Relaxed structures from a DFT study of interstitial C at the Si core of the basal 30° Shockley partial in SiC (P63mc)

They can include metastable forms and reference structures, such as a clean host or a free molecule. Learned potentials proposed many of the starting structures, and made any amorphous part.

The defect in the dipole's cell (C449Si448), relaxed in r2SCAN:
897
Lattice="19.1785 -20.1684 -0.681 18.2296 20.1684 0.7312 0 0 12.3107" pbc="T T T"
Si 11.868 0.263 0.043
C 19.04 -2.834 0.148
C 24.313 -2.789 0.105
Si 20.8 -2.197 0.115
C 15.391 -0.332 0.08
C 17.273 -17.959 0.198
Si 20.837 -17.334 0.201
C 20.893 -5.352 0.235
Si 19.099 -4.729 0.222
Si 15.487 -2.22 0.187
C 15.553 -15.437 0.287
C 20.889 -15.443 0.253
Si 19.114 -14.811 0.263
C 19.142 -12.915 0.292
C 24.502 -12.927 0.318
Si 15.585 -12.291 0.324
Si 20.926 -12.291 0.294
C 15.593 -10.406 0.323
C 20.932 -10.399 0.304
Si 17.368 -9.774 0.301
Si 22.713 -9.763 0.327
C 17.361 -7.881 0.281
C 22.704 -7.861 0.319
Si 15.581 -7.263 0.295
Si 20.916 -7.245 0.282
C 15.56 -5.378 0.267
Si 13.78 -4.758 0.308
Si 24.461 -4.681 0.27
C 13.739 -2.865 0.272
Si 10.25 -2.32 0.336
C 13.806 -12.907 0.361
C 10.258 -10.394 0.423
C 26.289 -10.404 0.393
Si 12.037 -9.778 0.373
C 12.034 -7.895 0.353
Si 10.254 -7.288 0.414
Si 26.285 -7.203 0.412
C 10.25 -5.416 0.419
C 26.283 -5.263 0.4
Si 28.071 -9.77 0.462
C 28.068 -7.854 0.496
Si 8.48 -4.787 0.495
C 8.487 -2.909 0.536
C 31.685 -5.36 0.62
Si 29.91 -4.704 0.579
Si 8.668 0.246 0.593
C 3.225 -2.847 0.672
C 29.98 -2.815 0.665
Si 5.001 -2.223 0.654
Si 31.778 -2.199 0.718
C 5.076 -0.329 0.752
Si 3.328 0.311 0.783
Si 35.427 0.319 0.848
C 31.887 -0.302 0.853
Si 30.141 0.336 0.922
C 3.427 2.201 0.878
Si 7.051 2.786 0.941
C 8.848 2.113 0.991
C 30.203 2.236 1.028
Si 33.741 2.842 0.966
C 7.091 4.684 1
Si 5.304 5.337 0.968
Si 7.112 7.859 1.046
C 27.238 -2.04 1.105
Si 28.474 2.954 1.131
Si 10.698 5.295 1.125
Si 32.018 5.371 1.068
C 10.691 7.209 1.129
C 28.489 4.816 1.155
Si 26.71 5.415 1.227
C 26.709 7.294 1.223
Si 12.474 7.849 1.21
Si 28.488 7.9 1.166
C 12.468 9.749 1.222
Si 24.928 10.397 1.224
C 24.931 12.278 1.221
C 24.994 2.261 1.297
C 12.497 4.681 1.259
C 23.18 4.754 1.308
Si 16.076 5.348 1.325
Si 21.403 5.373 1.332
C 16.053 7.243 1.284
C 21.384 7.264 1.304
Si 17.828 7.874 1.303
Si 23.155 7.895 1.278
C 17.82 9.763 1.294
C 23.151 9.775 1.262
Si 14.253 10.386 1.268
Si 19.599 10.398 1.292
C 14.261 12.285 1.292
C 19.608 12.29 1.302
Si 12.481 12.917 1.264
Si 17.833 12.913 1.314
Si 23.161 12.907 1.269
C 17.86 14.802 1.348
C 23.178 14.789 1.302
Si 21.414 15.429 1.341
Si 25.059 0.367 1.388
C 14.339 2.188 1.417
C 19.703 2.216 1.413
Si 12.523 2.784 1.351
Si 17.914 2.836 1.417
Si 23.22 2.869 1.353
C 17.864 4.725 1.352
Si 16.09 15.435 1.352
C 16.145 17.331 1.415
Si 17.931 17.962 1.428
C 23.331 -0.291 1.497
Si 19.799 0.322 1.518
C 18.009 19.857 1.504
C 18.053 -0.322 1.563
Si 14.449 0.297 1.594
C 19.934 -17.961 1.726
Si 18.169 -17.331 1.745
C 16.389 -2.848 1.726
C 21.718 -2.821 1.681
Si 18.143 -2.21 1.677
Si 23.483 -2.172 1.657
C 12.661 -0.354 1.69
C 18.217 -15.441 1.797
Si 16.447 -14.808 1.825
Si 21.793 -14.817 1.801
C 21.819 -12.917 1.831
Si 18.252 -12.292 1.835
C 18.26 -10.404 1.839
Si 20.038 -9.77 1.838
C 14.694 -7.884 1.844
C 20.029 -7.873 1.823
Si 18.246 -7.255 1.813
C 18.223 -5.366 1.774
C 23.579 -5.331 1.814
Si 16.438 -4.741 1.787
Si 21.776 -4.717 1.769
Si 12.826 -2.236 1.804
C 16.472 -12.915 1.854
Si 12.924 -12.279 1.91
Si 23.606 -12.296 1.854
C 12.928 -10.401 1.903
C 23.61 -10.398 1.873
Si 14.702 -9.775 1.865
Si 25.394 -9.764 1.922
C 25.387 -7.851 1.934
Si 12.913 -7.269 1.88
Si 23.596 -7.232 1.862
C 12.894 -5.382 1.863
Si 11.113 -4.761 1.941
C 11.066 -2.834 1.949
Si 9.365 -9.778 1.971
C 9.363 -7.902 1.959
Si 7.591 -7.279 2.02
C 7.6 -5.403 2.044
Si 27.222 -4.768 1.999
Si 28.987 -7.252 2.058
C 29.012 -5.361 2.091
Si 5.841 -4.752 2.107
C 27.507 -2.913 2.147
Si 7.666 -2.261 2.118
Si 32.598 -4.728 2.182
C 5.878 -2.858 2.166
Si 2.353 -2.21 2.223
C 7.827 -0.369 2.196
C 32.662 -2.83 2.26
Si 29.218 -2.184 2.278
Si 34.451 -2.205 2.285
C 2.424 -0.315 2.299
Si 0.672 0.317 2.324
Si 6.027 0.285 2.28
Si 27.643 0.506 2.314
C 34.532 -0.308 2.378
Si 32.772 0.326 2.415
C 6.127 2.173 2.448
Si 4.345 2.818 2.434
C 29.296 -0.307 2.486
C 32.849 2.217 2.501
C 4.395 4.712 2.492
Si 9.78 2.725 2.62
Si 31.094 2.857 2.566
C 9.791 4.644 2.628
C 31.127 4.747 2.612
Si 8.001 5.307 2.563
C 8.008 7.219 2.59
C 27.622 2.339 2.696
Si 29.37 5.411 2.686
C 29.377 7.29 2.697
Si 9.794 7.846 2.659
C 9.79 9.751 2.689
Si 25.86 2.91 2.805
C 25.83 4.785 2.785
Si 13.395 5.326 2.8
Si 24.057 5.394 2.832
C 13.376 7.228 2.764
C 18.721 7.253 2.848
C 24.044 7.279 2.813
Si 15.155 7.862 2.812
Si 20.494 7.883 2.842
Si 25.819 7.9 2.769
C 15.147 9.754 2.812
C 20.488 9.768 2.828
C 25.817 9.774 2.754
Si 11.577 10.381 2.756
Si 16.929 10.391 2.832
Si 22.264 10.4 2.807
C 11.586 12.283 2.788
C 16.939 12.287 2.848
C 22.271 12.288 2.811
Si 15.161 12.91 2.841
Si 20.499 12.913 2.841
C 26.054 -0.286 2.946
C 11.606 2.134 2.894
C 22.353 2.229 2.91
Si 15.237 2.822 2.944
Si 20.573 2.848 2.938
C 15.19 4.711 2.864
C 20.526 4.735 2.883
Si 18.744 5.36 2.883
C 15.192 14.802 2.877
C 20.522 14.799 2.875
Si 18.756 15.433 2.896
Si 22.44 0.336 3.021
C 17.034 2.205 2.965
C 18.803 17.328 2.956
C 15.399 -0.336 3.124
C 20.694 -0.311 3.075
Si 17.144 0.31 3.077
C 19.045 -2.835 3.229
C 24.473 -2.807 3.223
Si 20.807 -2.198 3.198
C 17.274 -17.958 3.276
Si 20.838 -17.335 3.277
C 20.889 -15.444 3.33
Si 19.114 -14.811 3.34
C 15.561 -5.379 3.341
C 20.893 -5.356 3.315
Si 19.1 -4.73 3.302
C 13.74 -2.869 3.328
Si 15.487 -2.224 3.252
Si 26.249 -2.141 3.346
Si 11.789 0.253 3.291
C 15.555 -15.436 3.364
C 13.807 -12.906 3.438
C 19.141 -12.915 3.369
C 24.499 -12.926 3.396
Si 15.585 -12.291 3.4
Si 20.925 -12.292 3.371
C 15.593 -10.406 3.398
C 20.932 -10.4 3.381
Si 12.037 -9.778 3.448
Si 17.369 -9.775 3.378
Si 22.713 -9.767 3.404
C 12.034 -7.896 3.43
C 17.361 -7.882 3.357
C 22.705 -7.864 3.397
Si 15.582 -7.264 3.372
Si 20.916 -7.247 3.36
Si 13.781 -4.761 3.38
Si 24.483 -4.711 3.353
C 10.257 -10.393 3.501
C 26.288 -10.408 3.471
Si 28.075 -9.78 3.542
Si 10.254 -7.29 3.482
Si 26.283 -7.248 3.499
C 10.248 -5.419 3.489
C 26.277 -5.354 3.487
C 28.073 -7.872 3.575
Si 8.477 -4.793 3.584
C 8.475 -2.92 3.646
Si 10.228 -2.319 3.596
C 31.7 -5.366 3.701
Si 29.935 -4.712 3.67
C 3.225 -2.846 3.744
Si 5.003 -2.223 3.723
C 30.062 -2.824 3.803
Si 31.819 -2.193 3.834
C 5.085 -0.328 3.795
Si 3.332 0.31 3.84
Si 8.593 0.261 3.842
Si 35.431 0.319 3.928
C 31.883 -0.295 3.955
Si 30.122 0.355 4.021
C 3.43 2.2 3.953
Si 7.037 2.801 4.026
Si 33.743 2.843 4.044
Si 5.3 5.341 4.047
C 8.813 2.137 4.087
C 30.213 2.24 4.114
C 7.082 4.693 4.079
Si 32.019 5.371 4.145
Si 7.111 7.856 4.124
C 10.217 -0.509 4.158
Si 28.477 2.916 4.216
C 28.487 4.795 4.235
Si 10.699 5.294 4.199
C 10.691 7.208 4.206
Si 28.488 7.903 4.243
C 12.502 4.686 4.33
Si 26.715 5.411 4.305
C 26.711 7.291 4.301
Si 12.475 7.847 4.289
C 12.47 9.746 4.304
C 23.151 9.774 4.339
Si 14.255 10.383 4.346
Si 24.928 10.398 4.3
C 24.931 12.28 4.297
Si 12.487 12.911 4.342
Si 23.162 12.907 4.345
C 25.001 2.251 4.365
Si 12.535 2.794 4.423
Si 23.225 2.863 4.425
C 17.862 4.723 4.43
C 23.183 4.75 4.385
Si 16.074 5.346 4.403
Si 21.405 5.371 4.409
C 16.052 7.242 4.363
C 21.385 7.263 4.381
Si 17.828 7.873 4.381
Si 23.155 7.895 4.354
C 17.82 9.762 4.372
Si 19.599 10.397 4.37
C 14.265 12.282 4.371
C 19.608 12.289 4.38
Si 17.834 12.912 4.392
C 17.862 14.801 4.427
C 23.178 14.79 4.375
Si 16.093 15.435 4.432
Si 21.415 15.429 4.417
Si 25.115 0.36 4.462
C 14.355 2.189 4.488
C 19.699 2.215 4.491
Si 17.911 2.834 4.495
C 16.149 17.33 4.498
Si 17.934 17.961 4.508
C 18.035 -0.321 4.642
C 23.363 -0.296 4.556
Si 19.789 0.32 4.595
C 18.011 19.857 4.584
C 21.738 -2.823 4.749
Si 23.511 -2.18 4.735
C 12.844 -0.369 4.746
Si 14.532 0.296 4.655
C 19.937 -17.962 4.804
Si 18.17 -17.332 4.823
Si 21.782 -4.721 4.844
C 16.378 -2.845 4.803
Si 18.136 -2.21 4.753
C 18.217 -15.441 4.875
Si 16.447 -14.808 4.904
Si 21.789 -14.814 4.88
C 16.471 -12.914 4.932
C 21.817 -12.917 4.909
Si 18.252 -12.292 4.913
Si 23.605 -12.298 4.933
C 18.259 -10.404 4.917
Si 14.707 -9.78 4.942
Si 20.037 -9.771 4.916
C 14.705 -7.896 4.921
C 20.028 -7.874 4.9
Si 18.244 -7.255 4.891
Si 23.596 -7.238 4.942
C 12.927 -5.421 4.94
C 18.219 -5.366 4.851
C 23.582 -5.341 4.892
Si 16.433 -4.74 4.865
C 27.222 -2.747 4.934
Si 12.87 -2.263 4.877
Si 12.925 -12.277 4.987
C 12.929 -10.399 4.981
C 23.608 -10.402 4.952
Si 9.367 -9.773 5.048
Si 25.392 -9.773 5.005
C 9.366 -7.893 5.037
C 25.383 -7.867 5.02
Si 12.93 -7.289 4.957
Si 11.153 -4.84 5.015
Si 27.201 -4.68 5.014
C 11.166 -3.011 5.018
Si 7.59 -7.28 5.099
Si 28.973 -7.235 5.131
C 7.592 -5.408 5.125
C 28.986 -5.33 5.159
Si 5.831 -4.758 5.185
C 5.846 -2.872 5.246
Si 7.603 -2.253 5.2
Si 32.604 -4.728 5.264
Si 2.361 -2.211 5.301
Si 29.066 -2.154 5.267
C 7.616 -0.359 5.297
C 32.686 -2.834 5.355
Si 34.463 -2.203 5.373
C 2.443 -0.315 5.376
Si 0.68 0.316 5.402
Si 5.93 0.302 5.372
C 29.179 -0.267 5.53
C 34.541 -0.307 5.457
Si 32.788 0.331 5.489
C 6.102 2.187 5.529
Si 4.335 2.83 5.515
C 32.855 2.22 5.582
Si 31.101 2.863 5.644
C 4.389 4.719 5.57
Si 8.003 5.308 5.641
Si 9.799 2.738 5.688
C 9.797 4.651 5.705
C 31.129 4.75 5.69
C 8.009 7.219 5.669
Si 9.795 7.844 5.738
C 27.594 2.368 5.768
Si 29.373 5.416 5.755
C 13.375 7.225 5.844
C 29.378 7.293 5.771
Si 25.819 7.903 5.845
C 9.79 9.748 5.769
C 25.817 9.778 5.83
Si 11.574 10.386 5.834
C 10.244 -0.518 5.898
Si 25.84 2.925 5.876
C 15.188 4.711 5.945
C 25.823 4.795 5.861
Si 13.392 5.323 5.881
Si 24.052 5.399 5.909
C 18.722 7.253 5.925
C 24.043 7.283 5.89
Si 15.155 7.862 5.891
Si 20.495 7.883 5.919
C 15.147 9.754 5.891
C 20.488 9.769 5.906
Si 16.929 10.391 5.91
Si 22.265 10.401 5.884
C 11.577 12.293 5.865
C 16.939 12.286 5.927
C 22.272 12.29 5.888
Si 15.162 12.91 5.92
Si 20.5 12.913 5.919
C 25.952 -0.288 6.014
C 11.637 2.152 5.954
C 17.03 2.205 6.046
C 22.356 2.228 5.983
Si 15.232 2.821 6.024
Si 20.574 2.847 6.012
C 20.527 4.735 5.959
Si 18.744 5.36 5.96
C 15.195 14.8 5.957
C 20.524 14.8 5.953
Si 18.757 15.434 5.975
C 18.807 17.329 6.036
C 20.699 -0.312 6.142
Si 22.449 0.334 6.083
Si 27.598 0.55 6.131
C 15.389 -0.332 6.233
Si 11.867 0.263 6.198
Si 17.137 0.311 6.173
C 19.047 -2.835 6.3
C 24.433 -2.802 6.319
Si 15.484 -2.221 6.34
Si 20.812 -2.2 6.267
C 17.274 -17.958 6.356
Si 20.837 -17.334 6.357
C 15.554 -15.436 6.443
C 20.888 -15.444 6.409
Si 19.114 -14.811 6.419
C 19.141 -12.915 6.447
Si 20.925 -12.292 6.449
C 17.361 -7.882 6.436
Si 20.915 -7.247 6.437
C 15.559 -5.378 6.421
C 20.893 -5.356 6.389
Si 19.101 -4.731 6.376
Si 24.474 -4.701 6.432
C 13.737 -2.865 6.426
Si 26.213 -2.137 6.357
C 13.806 -12.905 6.517
C 24.502 -12.929 6.474
Si 15.585 -12.291 6.479
C 15.593 -10.406 6.479
C 20.931 -10.401 6.459
Si 12.038 -9.777 6.528
Si 17.368 -9.775 6.456
Si 22.712 -9.767 6.483
C 12.034 -7.895 6.508
C 22.703 -7.865 6.476
Si 15.581 -7.264 6.45
C 26.281 -5.308 6.536
Si 13.779 -4.758 6.462
Si 10.249 -2.321 6.491
C 10.258 -10.393 6.578
C 26.289 -10.409 6.551
Si 28.073 -9.773 6.618
C 28.069 -7.86 6.65
Si 10.254 -7.288 6.57
Si 26.285 -7.221 6.565
C 10.25 -5.416 6.574
Si 8.48 -4.787 6.65
Si 29.905 -4.7 6.731
C 8.487 -2.909 6.691
Si 8.668 0.246 6.748
C 31.682 -5.353 6.774
C 3.225 -2.846 6.828
C 29.955 -2.804 6.811
Si 5.002 -2.223 6.809
Si 31.772 -2.194 6.879
C 5.076 -0.329 6.908
Si 3.328 0.311 6.939
C 31.888 -0.298 7.01
Si 35.43 0.32 7.007
C 3.427 2.201 7.034
Si 30.149 0.342 7.08
C 8.848 2.113 7.146
Si 7.051 2.785 7.097
Si 33.743 2.844 7.124
Si 5.304 5.336 7.124
C 30.205 2.241 7.183
C 7.091 4.683 7.156
Si 32.019 5.373 7.224
Si 7.113 7.856 7.203
Si 28.481 2.971 7.289
C 28.491 4.826 7.309
Si 10.698 5.294 7.281
C 10.691 7.209 7.286
Si 28.489 7.903 7.321
C 24.992 2.257 7.442
C 12.497 4.681 7.415
Si 26.712 5.424 7.38
C 16.052 7.244 7.44
C 26.71 7.299 7.376
Si 12.474 7.85 7.367
Si 23.154 7.897 7.432
C 12.467 9.75 7.381
C 17.82 9.763 7.45
C 23.151 9.776 7.417
Si 14.252 10.387 7.424
Si 19.599 10.398 7.447
Si 24.928 10.398 7.378
C 14.258 12.288 7.448
C 24.931 12.279 7.376
Si 12.478 12.92 7.419
Si 23.162 12.907 7.425
Si 25.062 0.36 7.548
Si 12.523 2.784 7.507
Si 23.217 2.868 7.503
C 17.862 4.725 7.506
C 23.18 4.755 7.462
Si 16.075 5.348 7.48
Si 21.402 5.374 7.487
C 21.383 7.265 7.459
Si 17.828 7.875 7.458
C 19.608 12.29 7.457
Si 17.833 12.913 7.47
C 17.861 14.802 7.506
C 23.178 14.789 7.458
Si 16.092 15.436 7.512
Si 21.415 15.429 7.497
C 23.329 -0.293 7.647
C 14.338 2.188 7.572
C 19.698 2.216 7.564
Si 17.912 2.837 7.57
C 16.152 17.331 7.583
Si 17.935 17.962 7.589
C 18.047 -0.323 7.713
Si 14.448 0.297 7.748
Si 19.791 0.321 7.665
C 18.011 19.858 7.662
C 21.717 -2.823 7.829
Si 18.137 -2.211 7.825
Si 23.485 -2.177 7.812
C 12.66 -0.354 7.845
C 19.934 -17.96 7.883
Si 18.17 -17.33 7.902
C 18.221 -5.368 7.927
Si 16.437 -4.742 7.941
Si 21.776 -4.719 7.921
C 16.385 -2.849 7.877
C 18.217 -15.441 7.953
Si 16.447 -14.807 7.982
Si 21.793 -14.817 7.957
C 16.471 -12.915 8.01
C 21.819 -12.917 7.986
Si 18.252 -12.292 7.991
Si 23.607 -12.296 8.01
C 18.259 -10.404 7.995
C 23.61 -10.398 8.029
Si 14.702 -9.774 8.02
Si 20.037 -9.771 7.994
C 14.694 -7.883 7.999
C 20.028 -7.874 7.977
Si 12.913 -7.269 8.035
Si 18.245 -7.256 7.968
Si 23.595 -7.233 8.019
C 12.893 -5.382 8.018
C 23.577 -5.336 7.97
C 27.207 -2.721 7.964
Si 12.825 -2.236 7.958
Si 12.924 -12.278 8.066
C 12.928 -10.4 8.059
Si 9.366 -9.777 8.126
Si 25.394 -9.763 8.079
C 9.364 -7.901 8.114
C 25.386 -7.851 8.09
Si 11.113 -4.761 8.096
Si 27.192 -4.656 8.078
C 11.066 -2.834 8.104
Si 7.591 -7.279 8.175
Si 28.968 -7.222 8.208
C 7.6 -5.403 8.2
C 28.977 -5.316 8.234
Si 5.841 -4.752 8.262
Si 32.586 -4.722 8.34
C 5.879 -2.858 8.322
Si 7.666 -2.261 8.273
Si 29.058 -2.157 8.346
C 32.638 -2.826 8.418
Si 2.355 -2.21 8.38
Si 34.439 -2.203 8.445
C 7.828 -0.369 8.352
Si 6.027 0.285 8.436
C 2.425 -0.315 8.456
C 34.528 -0.307 8.535
Si 0.673 0.318 8.481
Si 27.628 0.555 8.49
C 29.268 -0.288 8.623
Si 32.768 0.327 8.574
C 6.127 2.173 8.604
Si 4.345 2.818 8.59
C 4.395 4.712 8.648
C 32.848 2.218 8.658
Si 31.094 2.861 8.724
Si 8.001 5.308 8.72
C 8.009 7.22 8.747
C 27.612 2.373 8.848
Si 9.78 2.725 8.776
C 9.791 4.644 8.784
C 31.127 4.75 8.767
Si 29.37 5.416 8.843
Si 9.794 7.848 8.815
C 9.789 9.754 8.846
Si 25.847 2.938 8.947
C 25.827 4.804 8.933
C 13.376 7.229 8.92
C 29.377 7.294 8.852
Si 25.819 7.903 8.924
C 25.817 9.776 8.909
Si 11.571 10.391 8.911
C 11.571 12.3 8.942
C 11.606 2.133 9.05
C 15.189 4.712 9.02
C 20.522 4.739 9.037
Si 13.394 5.327 8.955
Si 18.741 5.362 9.038
Si 24.052 5.403 8.985
C 18.72 7.255 9.003
C 24.042 7.285 8.967
Si 15.155 7.864 8.968
Si 20.493 7.885 8.996
C 15.146 9.757 8.968
C 20.487 9.77 8.983
Si 16.928 10.393 8.987
Si 22.264 10.401 8.962
C 16.936 12.289 9.004
C 22.271 12.289 8.966
Si 15.156 12.914 8.997
Si 20.5 12.913 8.997
C 15.183 14.806 9.034
C 20.523 14.799 9.031
C 26.025 -0.232 9.097
C 17.034 2.205 9.12
C 22.342 2.237 9.058
Si 15.236 2.822 9.099
Si 20.566 2.851 9.089
Si 18.757 15.434 9.053
C 18.806 17.328 9.115
C 20.675 -0.311 9.219
Si 17.143 0.309 9.231
Si 22.414 0.344 9.16
Si 20.783 -2.198 9.338
C 15.399 -0.336 9.278
C 17.273 -17.958 9.432
Si 20.839 -17.334 9.433
C 19.028 -2.837 9.376
C 24.423 -2.781 9.386
Si 15.486 -2.224 9.406
Si 26.209 -2.099 9.383
Si 11.79 0.252 9.447
C 15.554 -15.436 9.52
C 20.889 -15.443 9.486
Si 19.115 -14.811 9.496
C 19.142 -12.915 9.525
Si 20.926 -12.291 9.526
C 20.932 -10.4 9.537
Si 17.368 -9.775 9.533
C 17.361 -7.881 9.513
Si 15.581 -7.264 9.528
Si 20.915 -7.247 9.514
C 15.561 -5.378 9.496
C 20.889 -5.357 9.466
Si 13.781 -4.76 9.535
Si 19.096 -4.731 9.454
Si 24.472 -4.688 9.505
C 13.739 -2.869 9.483
C 13.807 -12.906 9.595
C 24.5 -12.924 9.551
Si 15.585 -12.291 9.556
C 15.592 -10.406 9.553
C 26.289 -10.402 9.628
Si 12.037 -9.777 9.604
Si 22.713 -9.765 9.56
C 12.034 -7.895 9.586
C 22.704 -7.864 9.553
Si 10.254 -7.29 9.638
Si 26.285 -7.209 9.638
C 10.249 -5.419 9.645
C 26.276 -5.296 9.608
C 10.258 -10.392 9.657
Si 28.072 -9.767 9.695
C 28.067 -7.853 9.727
Si 8.477 -4.793 9.739
Si 29.892 -4.687 9.815
C 8.475 -2.92 9.802
Si 10.228 -2.319 9.751
C 31.672 -5.349 9.853
C 3.227 -2.846 9.9
C 29.92 -2.796 9.912
Si 5.004 -2.223 9.879
Si 31.741 -2.188 9.965
C 5.086 -0.328 9.951
Si 3.333 0.311 9.996
Si 8.594 0.261 9.997
C 31.863 -0.293 10.103
Si 35.428 0.32 10.083
C 3.43 2.201 10.109
Si 30.105 0.356 10.172
C 8.813 2.137 10.242
Si 7.037 2.801 10.182
Si 33.741 2.843 10.2
C 7.083 4.694 10.235
Si 5.3 5.342 10.203
C 10.217 -0.509 10.314
C 30.205 2.244 10.262
Si 32.018 5.372 10.301
Si 7.112 7.86 10.28
Si 28.47 2.923 10.378
C 28.485 4.801 10.391
Si 10.7 5.295 10.355
C 10.691 7.21 10.362
Si 12.474 7.851 10.444
Si 28.488 7.904 10.4
C 24.974 2.313 10.496
C 12.502 4.686 10.485
C 23.172 4.768 10.539
Si 26.712 5.416 10.461
C 16.052 7.243 10.518
C 21.381 7.269 10.536
C 26.709 7.295 10.456
Si 17.828 7.875 10.536
Si 23.153 7.897 10.51
C 12.466 9.753 10.458
C 17.82 9.764 10.527
C 23.151 9.776 10.495
Si 14.25 10.389 10.501
Si 19.599 10.398 10.525
Si 24.928 10.398 10.456
C 14.255 12.29 10.526
C 19.607 12.291 10.535
C 24.932 12.28 10.453
Si 12.473 12.925 10.497
Si 17.832 12.913 10.547
Si 23.162 12.907 10.5
C 23.178 14.79 10.531
Si 25.047 0.448 10.558
C 14.355 2.189 10.644
C 19.698 2.216 10.646
Si 12.536 2.794 10.578
Si 23.206 2.888 10.573
C 17.861 4.724 10.585
Si 16.074 5.347 10.558
Si 21.397 5.38 10.564
C 17.859 14.802 10.582
Si 16.088 15.436 10.587
Si 21.415 15.43 10.572
C 23.319 -0.274 10.689
Si 19.785 0.321 10.749
Si 17.91 2.835 10.65
C 16.143 17.331 10.651
Si 17.931 17.962 10.663
C 18.009 19.858 10.739
Si 23.424 -2.163 10.849
C 18.032 -0.321 10.797
Si 14.534 0.296 10.811
C 21.682 -2.821 10.888
Si 18.133 -2.21 10.907
C 12.845 -0.369 10.902
C 19.937 -17.961 10.959
Si 18.17 -17.332 10.978
C 18.217 -15.441 11.03
Si 21.79 -14.812 11.035
Si 18.244 -7.255 11.046
C 18.219 -5.365 11.007
C 23.577 -5.334 11.044
Si 16.432 -4.74 11.021
Si 21.772 -4.717 10.995
C 16.376 -2.845 10.959
C 27.159 -2.72 10.99
Si 12.871 -2.263 11.033
Si 16.447 -14.808 11.059
C 16.471 -12.914 11.087
C 21.818 -12.914 11.064
Si 12.924 -12.278 11.143
Si 18.252 -12.292 11.068
Si 23.607 -12.294 11.088
C 12.929 -10.4 11.136
C 18.259 -10.403 11.072
C 23.611 -10.395 11.107
Si 14.707 -9.78 11.098
Si 20.037 -9.77 11.072
C 14.705 -7.896 11.077
C 20.028 -7.873 11.056
Si 12.93 -7.289 11.113
Si 23.595 -7.229 11.094
C 12.927 -5.421 11.096
Si 9.367 -9.774 11.204
Si 25.395 -9.757 11.157
C 9.366 -7.893 11.193
C 25.389 -7.839 11.169
Si 11.154 -4.84 11.171
Si 27.175 -4.638 11.158
C 11.167 -3.011 11.173
Si 7.59 -7.28 11.254
Si 28.964 -7.218 11.287
C 7.592 -5.408 11.28
C 28.966 -5.309 11.316
Si 5.832 -4.758 11.34
Si 32.59 -4.726 11.413
C 5.846 -2.872 11.402
Si 7.604 -2.253 11.355
C 32.65 -2.831 11.483
Si 2.361 -2.21 11.456
Si 34.443 -2.203 11.515
Si 28.986 -2.117 11.48
C 7.616 -0.359 11.452
C 2.443 -0.315 11.531
Si 5.931 0.302 11.527
C 34.533 -0.308 11.608
Si 0.68 0.316 11.557
Si 32.777 0.327 11.64
C 29.172 -0.248 11.676
C 6.102 2.187 11.684
C 32.85 2.218 11.734
Si 4.335 2.83 11.67
C 4.389 4.72 11.725
Si 9.799 2.738 11.843
Si 31.095 2.859 11.797
C 31.127 4.748 11.845
Si 8.003 5.309 11.796
C 8.009 7.221 11.824
C 27.586 2.357 11.919
C 9.797 4.651 11.86
Si 29.37 5.414 11.912
C 29.377 7.292 11.927
Si 9.794 7.848 11.892
C 9.788 9.755 11.923
Si 25.836 2.926 12.027
C 25.82 4.797 12.017
Si 13.392 5.324 12.036
C 13.375 7.226 11.998
C 24.042 7.285 12.046
Si 15.154 7.863 12.046
Si 25.819 7.903 12.002
C 15.146 9.756 12.044
C 25.817 9.777 11.987
Si 11.57 10.392 11.988
Si 22.264 10.402 12.04
C 11.569 12.302 12.021
C 22.272 12.29 12.043
C 10.244 -0.518 12.053
C 25.851 -0.153 12.069
C 11.637 2.152 12.109
C 22.356 2.238 12.14
C 15.188 4.711 12.101
C 20.525 4.738 12.115
Si 18.743 5.361 12.116
Si 24.05 5.402 12.064
C 18.721 7.254 12.08
Si 20.493 7.885 12.075
C 20.488 9.77 12.062
Si 16.928 10.392 12.065
C 16.936 12.288 12.081
Si 15.158 12.913 12.074
Si 20.5 12.914 12.074
C 15.186 14.804 12.11
C 20.524 14.8 12.108
Si 18.757 15.435 12.129
Si 25.951 -1.976 12.215
Si 22.441 0.344 12.236
C 17.032 2.205 12.203
Si 15.233 2.821 12.18
Si 20.573 2.85 12.169
C 18.806 17.329 12.189
C 20.695 -0.309 12.301
Si 17.14 0.311 12.331
Si 27.57 0.519 12.287
